Relaxed surfaces of Ta2C4Ti4PtAu3 (R-3m)

Miller indices refer to the conventional cell with roughly a = 6.2 Å, c = 33.7 Å. A slab's termination, or an adsorbate's site, needn't be the most stable one. Unless it was free, the lattice is the bulk crystal's, which may come from another functional.

A (0001) slab (6 Au, 8 C, 2 Pt, 4 Ta and 8 Ti atoms), relaxed in RPBE:
28
Lattice="6.2854 0 0 -3.1427 5.4433 0 0 0 24.0903" pbc="T T F"
Au -1.568 2.724 7.491
Au 1.568 2.724 7.491
Au 0 5.439 7.491
Pt 0 0 7.687
Ti 1.546 0.893 9.613
Ti 4.739 0.893 9.613
Ti 0 3.629 9.643
Ti 3.143 3.658 9.613
C 0 1.819 10.705
C 3.143 1.814 10.686
C -1.568 4.534 10.705
C 1.568 4.534 10.705
Ta 0 0 12.045
Ta 3.143 0 12.045
Ta -1.571 2.722 12.045
Ta 1.571 2.722 12.045
C 1.575 0.909 13.385
C 4.71 0.909 13.385
C 0 3.629 13.404
C 3.143 3.625 13.385
Ti 3.143 1.814 14.448
Ti 0 1.785 14.477
Ti -1.597 4.551 14.477
Ti 1.597 4.551 14.477
Pt 0 0 16.404
Au 3.143 0.004 16.599
Au 1.575 2.72 16.599
Au 4.71 2.72 16.599

A (0001) slab with H added as an adsorbate (6 Au, 8 C, 1 H, 2 Pt, 4 Ta and 8 Ti atoms), relaxed in RPBE with the first 16 atoms held:
29
Lattice="6.2854 0 0 -3.1427 5.4433 0 0 0 24.0903" pbc="T T F"
Au -1.568 2.724 6.241
Au 1.568 2.724 6.241
Au 0 5.439 6.241
Pt 0 0 6.437
Ti 1.546 0.893 8.363
Ti 4.739 0.893 8.363
Ti 0 3.629 8.393
Ti 3.143 3.658 8.363
C 3.143 1.814 9.436
C 0 1.819 9.455
C -1.568 4.534 9.455
C 1.568 4.534 9.455
Ta 0 0 10.795
Ta 3.143 0 10.795
Ta -1.571 2.722 10.795
Ta 1.571 2.722 10.795
C 1.571 0.914 12.145
C 4.715 0.914 12.145
C 3.143 3.627 12.13
C 0 3.62 12.15
Ti 0 1.795 13.225
Ti 3.143 1.822 13.192
Ti -1.581 4.549 13.212
Ti 1.582 4.549 13.214
Pt 3.138 5.22 15.242
Au 3.139 0.031 15.348
H -0.02 1.459 15.415
Au 1.645 2.775 15.399
Au 4.649 2.791 15.399

A (0001) slab with H added as an adsorbate (6 Au, 8 C, 1 H, 2 Pt, 4 Ta and 8 Ti atoms), relaxed in RPBE with the first 16 atoms held:
29
Lattice="6.2854 0 0 -3.1427 5.4433 0 0 0 24.0903" pbc="T T F"
Au -1.568 2.724 6.241
Au 1.568 2.724 6.241
Au 0 5.439 6.241
Pt 0 0 6.437
Ti 1.546 0.893 8.363
Ti 4.739 0.893 8.363
Ti 0 3.629 8.393
Ti 3.143 3.658 8.363
C 3.143 1.814 9.436
C 0 1.819 9.455
C -1.568 4.534 9.455
C 1.568 4.534 9.455
Ta 0 0 10.795
Ta 3.143 0 10.795
Ta -1.571 2.722 10.795
Ta 1.571 2.722 10.795
C 1.574 0.909 12.131
C 4.712 0.909 12.131
C 0 3.629 12.142
C 3.143 3.626 12.131
Ti 0 1.779 13.235
Ti 3.143 1.814 13.195
Ti -1.603 4.555 13.236
Ti 1.603 4.555 13.236
Pt 3.143 5.436 15.246
Au 3.143 0.016 15.34
Au 1.581 2.713 15.339
Au 4.705 2.713 15.339
H 3.143 5.401 16.879

A (0001) slab with OH added as an adsorbate (6 Au, 8 C, 1 H, 1 O, 2 Pt, 4 Ta and 8 Ti atoms), relaxed in RPBE with the first 16 atoms held:
30
Lattice="6.2854 0 0 -3.1427 5.4433 0 0 0 24.0903" pbc="T T F"
Au -1.568 2.724 6.241
Au 1.568 2.724 6.241
Au 0 5.439 6.241
Pt 0 0 6.437
Ti 1.546 0.893 8.363
Ti 4.739 0.893 8.363
Ti 0 3.629 8.393
Ti 3.143 3.658 8.363
C 3.143 1.814 9.436
C 0 1.819 9.455
C -1.568 4.534 9.455
C 1.568 4.534 9.455
Ta 0 0 10.795
Ta 3.143 0 10.795
Ta -1.571 2.722 10.795
Ta 1.571 2.722 10.795
C 1.576 0.911 12.127
C 4.709 0.911 12.127
C 3.143 3.625 12.126
C 0 3.627 12.151
Ti 3.143 1.816 13.188
Ti -1.616 4.565 13.241
Ti 1.616 4.565 13.241
Ti 0 1.752 13.251
Pt 3.143 5.432 15.225
Au 3.143 0.004 15.318
Au 1.575 2.718 15.317
Au 4.71 2.718 15.317
O 3.143 5.225 17.285
H 0 0.647 17.729

A (0001) slab with OH added as an adsorbate (6 Au, 8 C, 1 H, 1 O, 2 Pt, 4 Ta and 8 Ti atoms), relaxed in RPBE with the first 16 atoms held:
30
Lattice="6.2854 0 0 -3.1427 5.4433 0 0 0 24.0903" pbc="T T F"
Au -1.568 2.724 6.241
Au 1.568 2.724 6.241
Au 0 5.439 6.241
Pt 0 0 6.437
Ti 1.546 0.893 8.363
Ti 4.739 0.893 8.363
Ti 0 3.629 8.393
Ti 3.143 3.658 8.363
C 3.143 1.814 9.436
C 0 1.819 9.455
C -1.568 4.534 9.455
C 1.568 4.534 9.455
Ta 0 0 10.795
Ta 3.143 0 10.795
Ta -1.571 2.722 10.795
Ta 1.571 2.722 10.795
C 1.573 0.908 12.129
C 4.713 0.908 12.128
C 0 3.629 12.146
C 3.143 3.627 12.129
Ti 0 1.784 13.228
Ti 3.144 1.812 13.241
Ti -1.597 4.551 13.228
Ti 1.597 4.551 13.228
Pt 6.284 0.001 15.136
Au 3.141 0.016 15.341
Au 1.596 2.706 15.338
Au 4.693 2.71 15.34
O -0.008 3.638 16.957
H -0.026 3.663 17.93
